Relaxed structures: P42/mnm CrO2(100) on R-3m Sb(0001)

5 cells of CrO2(100) on 4 of Sb(0001), with [010] along [1-210]; the film is strained by +2.9% and −1.7% in the plane and −0.7% along its normal. The learned potential PET-MAD placed the film on the substrate, for up to three pairs of terminations. DFT then relaxed up to 6 Å on each side of the interface, with the rest of the substrate held and the rest of the film rigid, and the same atoms of each slab alone.

The interface (30 Cr, 60 O and 32 Sb atoms), relaxed in r2SCAN+rVV10:
122
Lattice="4.3296 0 0 0 14.9984 0 0 0 40.96" pbc="T T F"
Sb 0.001 0.005 6.519
Sb 2.166 3.755 6.519
Sb 0.001 7.504 6.519
Sb 2.166 11.254 6.519
Sb 2.168 1.255 8.021
Sb 0.003 5.004 8.021
Sb 2.168 8.754 8.021
Sb 0.003 12.503 8.021
Sb 0.005 2.503 10.34
Sb 2.17 6.253 10.34
Sb 0.005 10.002 10.34
Sb 2.17 13.752 10.34
Sb 0 0 11.83
Sb 2.165 3.75 11.83
Sb 0 7.499 11.83
Sb 2.165 11.249 11.83
Sb 2.165 1.25 14.092
Sb 0 5 14.092
Sb 2.165 8.749 14.092
Sb 0 12.499 14.092
Sb 2.14 6.221 15.634
Sb 2.148 13.755 15.566
Sb 0.024 2.525 15.653
Sb 0.066 10.025 15.657
Sb 2.328 11.486 17.751
Sb 2.463 4.263 17.945
Sb 4.31 14.593 18.104
Sb 4.192 7.224 18.152
Sb 2.059 8.97 19.002
Sb 2.132 1.278 19.088
Sb 0.482 12.307 19.829
Sb 0.807 5.143 20.161
O 2.183 9.51 20.901
O 2.117 0.807 21
O 2.097 6.468 21.033
O 2.075 12.74 21.011
O 2.092 3.744 21.128
Cr 2.815 11.165 22.104
Cr 2.761 2.215 22.232
Cr 2.783 8.115 22.174
Cr 2.761 14.194 22.153
Cr 2.872 5.142 22.252
O 3.713 9.635 22.813
O 3.7 12.686 22.818
O 3.696 0.691 22.866
O 3.733 3.634 22.947
O 3.736 6.679 22.898
O 1.482 11.154 23.339
O 1.505 8.154 23.407
O 1.479 14.18 23.392
O 1.5 2.163 23.457
O 1.529 5.16 23.451
Cr 0.638 0.655 24.324
Cr 0.673 6.67 24.333
Cr 0.653 9.668 24.284
Cr 0.654 12.655 24.281
Cr 0.672 3.665 24.361
O 4.119 2.155 25.149
O 4.127 5.169 25.141
O 4.123 8.172 25.122
O 4.111 11.161 25.089
O 4.105 14.151 25.11
O 1.954 0.651 25.627
O 1.973 3.662 25.647
O 1.969 6.668 25.636
O 1.954 9.67 25.611
O 1.951 12.654 25.608
Cr 2.812 2.154 26.501
Cr 2.817 5.165 26.504
Cr 2.812 8.169 26.489
Cr 2.803 11.162 26.479
Cr 2.803 14.154 26.486
O 3.665 0.661 27.34
O 3.665 3.661 27.34
O 3.665 6.66 27.34
O 3.665 9.66 27.34
O 3.665 12.66 27.34
O 1.5 2.161 27.801
O 1.5 5.16 27.801
O 1.5 8.16 27.801
O 1.5 11.16 27.801
O 1.5 14.159 27.801
Cr 0.646 0.661 28.665
Cr 0.646 3.661 28.665
Cr 0.646 6.66 28.665
Cr 0.646 9.66 28.665
Cr 0.646 12.66 28.665
O 4.121 2.161 29.529
O 4.121 5.16 29.529
O 4.121 8.16 29.529
O 4.121 11.16 29.529
O 4.121 14.159 29.529
O 1.956 0.661 29.989
O 1.956 3.661 29.989
O 1.956 6.66 29.989
O 1.956 9.66 29.989
O 1.956 12.66 29.989
Cr 2.811 2.161 30.853
Cr 2.811 5.16 30.853
Cr 2.811 8.16 30.853
Cr 2.811 11.16 30.853
Cr 2.811 14.159 30.853
O 3.665 0.661 31.717
O 3.665 3.661 31.717
O 3.665 6.66 31.717
O 3.665 9.66 31.717
O 3.665 12.66 31.717
O 1.5 2.161 32.178
O 1.5 5.16 32.178
O 1.5 8.16 32.178
O 1.5 11.16 32.178
O 1.5 14.159 32.178
Cr 0.646 0.661 33.042
Cr 0.646 3.661 33.042
Cr 0.646 6.66 33.042
Cr 0.646 9.66 33.042
Cr 0.646 12.66 33.042
O 4.121 2.161 33.906
O 4.121 5.16 33.906
O 4.121 8.16 33.906
O 4.121 11.16 33.906
O 4.121 14.159 33.906

The strained slab of P42/mnm CrO2(100) alone (30 Cr and 60 O atoms), relaxed in r2SCAN+rVV10:
90
Lattice="4.3296 0 0 0 14.9984 0 0 0 25.92" pbc="T T F"
O 1.44 0.316 6.589
O 1.474 3.509 6.604
O 1.402 6.401 6.632
O 1.495 9.32 6.595
O 1.439 12.51 6.59
Cr 1.865 13.912 7.431
Cr 1.928 4.927 7.495
Cr 1.951 7.905 7.512
Cr 2.077 1.94 7.581
Cr 2.074 10.89 7.578
O 3.054 0.404 8.239
O 3.074 6.414 8.205
O 3.051 12.424 8.239
O 3.049 3.442 8.281
O 3.042 9.391 8.296
O 0.81 1.921 8.837
O 0.818 7.912 8.848
O 0.808 10.908 8.834
O 0.823 13.913 8.834
O 0.82 4.916 8.851
Cr 4.224 0.419 9.688
Cr 4.242 3.409 9.709
Cr 4.214 6.415 9.694
Cr 4.245 9.419 9.712
Cr 4.225 12.409 9.688
O 3.367 1.911 10.5
O 3.369 4.915 10.509
O 3.371 7.912 10.51
O 3.371 10.92 10.504
O 3.368 13.914 10.502
O 1.205 0.415 11.02
O 1.21 3.415 11.027
O 1.205 6.415 11.025
O 1.213 9.415 11.028
O 1.206 12.414 11.02
Cr 2.059 1.912 11.884
Cr 2.061 4.918 11.879
Cr 2.062 7.91 11.88
Cr 2.06 10.918 11.885
Cr 2.061 13.914 11.872
O 2.919 0.415 12.73
O 2.919 3.415 12.73
O 2.919 6.415 12.73
O 2.919 9.414 12.73
O 2.919 12.414 12.73
O 0.754 1.915 13.19
O 0.754 4.915 13.19
O 0.754 7.915 13.19
O 0.754 10.914 13.19
O 0.754 13.914 13.19
Cr 4.229 0.415 14.054
Cr 4.229 3.415 14.054
Cr 4.229 6.415 14.054
Cr 4.229 9.414 14.054
Cr 4.229 12.414 14.054
O 3.374 1.915 14.918
O 3.374 4.915 14.918
O 3.374 7.915 14.918
O 3.374 10.914 14.918
O 3.374 13.914 14.918
O 1.21 0.415 15.379
O 1.21 3.415 15.379
O 1.21 6.415 15.379
O 1.21 9.414 15.379
O 1.21 12.414 15.379
Cr 2.064 1.915 16.243
Cr 2.064 4.915 16.243
Cr 2.064 7.915 16.243
Cr 2.064 10.914 16.243
Cr 2.064 13.914 16.243
O 2.919 0.415 17.107
O 2.919 3.415 17.107
O 2.919 6.415 17.107
O 2.919 9.414 17.107
O 2.919 12.414 17.107
O 0.754 1.915 17.568
O 0.754 4.915 17.568
O 0.754 7.915 17.568
O 0.754 10.914 17.568
O 0.754 13.914 17.568
Cr 4.229 0.415 18.432
Cr 4.229 3.415 18.432
Cr 4.229 6.415 18.432
Cr 4.229 9.414 18.432
Cr 4.229 12.414 18.432
O 3.374 1.915 19.296
O 3.374 4.915 19.296
O 3.374 7.915 19.296
O 3.374 10.914 19.296
O 3.374 13.914 19.296
